Relaxed crystal structures

NiVS2 (P-3m1), no spin, relaxed in r2SCAN:
{"group": "P-3m1", "cell": {"a": 3.323, "c": 5.574}, "sites": [["V", "1a", 0, 0, 0], ["Ni", "1b", 0, 0, 0.5], ["S", "2d", "1/3", "2/3", 0.2564]]}

Ni2VS4 (C2/m), relaxed in r2SCAN:
{"group": "I2/m", "cell": {"a": 6.004, "b": 3.35, "c": 10.727, "beta": 91.46}, "sites": [["V", "2a", 0, 0, 0], ["Ni", "4i", 0.9772, 0, 0.2634], ["S", "4i", 0.3361, 0, 0.3664], ["S", "4i", 0.3241, 0, 0.8755]]}

Ni3V2S6 (P-31m), relaxed in r2SCAN:
{"group": "P-31m", "cell": {"a": 5.923, "c": 5.507}, "sites": [["Ni", "1a", 0, 0, 0], ["Ni", "2c", "1/3", "2/3", 0], ["V", "2d", "1/3", "2/3", 0.5], ["S", "6k", 0.3331, 0, 0.2429]]}

Ni3VS4 (C2/m), relaxed in r2SCAN:
{"group": "I2/m", "cell": {"a": 5.986, "b": 3.474, "c": 11.153, "beta": 90.44}, "sites": [["V", "2a", 0, 0, 0], ["Ni", "2c", 0.5, 0.5, 0], ["Ni", "4i", 0.9942, 0, 0.2553], ["S", "4i", 0.332, 0, 0.3712], ["S", "4i", 0.3354, 0, 0.8732]]}
